Relaxed crystal structures

ScAl(BO3)2 (P312), relaxed in r2SCAN:
{"group": "P312", "cell": {"a": 4.573, "c": 5.015}, "sites": [["Sc", "1c", "1/3", "2/3", 0], ["Al", "1f", "2/3", "1/3", 0.5], ["B", "2g", 0, 0, 0.2652], ["O", "6l", 0.3105, 0.0203, 0.2645]]}

ScBO3 (P6322), relaxed in r2SCAN:
{"group": "P6_322", "cell": {"a": 4.733, "c": 5.234}, "sites": [["Sc", "2c", "1/3", "2/3", 0.25], ["B", "2a", 0, 0, 0], ["O", "6g", 0.2906, 0, 0]]}

ScB3O6 (R3), relaxed in r2SCAN:
{"group": "R3", "cell": {"a": 6.614, "c": 6.277}, "sites": [["Sc", "3a", 0, 0, 0.48], ["B", "9b", 0.1937, -0.0434, -0.1455], ["O", "9b", 0.2271, -0.0535, 0.0822], ["O", "9b", 0.2183, 0.1803, -0.2206]]}

Be3Sc2O3(BO3)2 (R3), relaxed in r2SCAN:
{"group": "R3", "cell": {"a": 4.708, "c": 22.912}, "sites": [["Sc", "3a", 0, 0, 0.271], ["Sc", "3a", 0, 0, 0.4919], ["B", "3a", 0, 0, 0.1079], ["B", "3a", 0, 0, 0.8822], ["Be", "9b", 0.3387, 0.3282, 0.0312], ["O", "9b", 0.3349, -0.0111, 0.0077], ["O", "9b", 0.2854, 0.2956, 0.1036], ["O", "9b", 0.9565, 0.3298, 0.216]]}

ScBO3 (R32), relaxed in r2SCAN:
{"group": "R32", "cell": {"a": 4.664, "c": 8.115}, "sites": [["Sc", "3b", 0, 0, 0.5], ["B", "3a", 0, 0, 0], ["O", "9d", 0.2945, 0, 0]]}
